Computed properties of Hf4CuGa (I422)

Hf4CuGa was built from Ta4CuGa (I422; itself a constructed crystal) by replacing Ta by Hf.

How was it computed?
Structure relaxed by r2SCAN in our DFT code. Relaxed separately: the hybrid HSE06 (our DFT code), PBEsol (our DFT code) and the machine-learned potential MACE-MPA-0.

Computing times, on virtual CPUs of a shared AMD EPYC server
Method | k-points | One run
r2SCAN (our DFT code) | 9×9×9 | 2.1 min on 1 CPU
PBEsol (our DFT code) | 9×9×9 | 71 s on 1 CPU
r2SCAN-L (VASP) | 9×9×9 | not given
MS2 (VASP) | 9×9×9 | not given
HSE06 (our DFT code) | 7×7×7 | 57 s on 8 CPUs
MACE-MPA-0 | n/a | under 1 s on 1 CPU
One run is the wall time to compute the 6-atom cell from scratch, at fixed geometry with those k-points, plus any analysis of its bands, orbitals and charges, which differs between methods.

HSE06 tends to make a metal's bands too wide and its moments too large, so a GGA is often nearer to measurement. The density of states is a broadened average over interpolated bands, and can be 20% or more from the value at the Fermi level itself.

Where are the atoms?
The crystal is tetragonal (I422). Its primitive cell in fractional coordinates:
a, b, c = 5.396, 5.396, 5.396 Å; α, β, γ = 102.03°, 102.03°, 125.66°
Cu 0 0 0
Ga 0.5 0.5 0
Hf 0.0971 0.5971 0.1942
Hf 0.5971 0.4029 0.5
Hf 0.4029 0.9029 0.8058
Hf 0.9029 0.0971 0.5

What is known of its stability?
At 0 K, r2SCAN finds no imaginary vibration at the zone centre.

What does the calculation predict?
Formation energy (eV/atom): r2SCAN gives −0.264, HSE06 gives −0.225, PBEsol gives −0.261, MACE-MPA-0 gives −0.252
Volume per atom (Å³): r2SCAN gives 18.93, HSE06 gives 19.28, PBEsol gives 18.45, MACE-MPA-0 gives 19.19
Bulk modulus (GPa): HSE06 gives 119, PBEsol gives 128, MACE-MPA-0 gives 118
Density of states at E_F (states/eV per atom): r2SCAN gives 0.93, HSE06 gives 0.57, PBEsol gives 0.96
Shear modulus (GPa): HSE06 gives 45, PBEsol gives 43, MACE-MPA-0 gives 39
Debye temperature from elasticity (K): HSE06 gives 241, PBEsol gives 232, MACE-MPA-0 gives 222

It has no band gap in r2SCAN, and the states at the Fermi level are mainly Hf d. It has none in HSE06 either.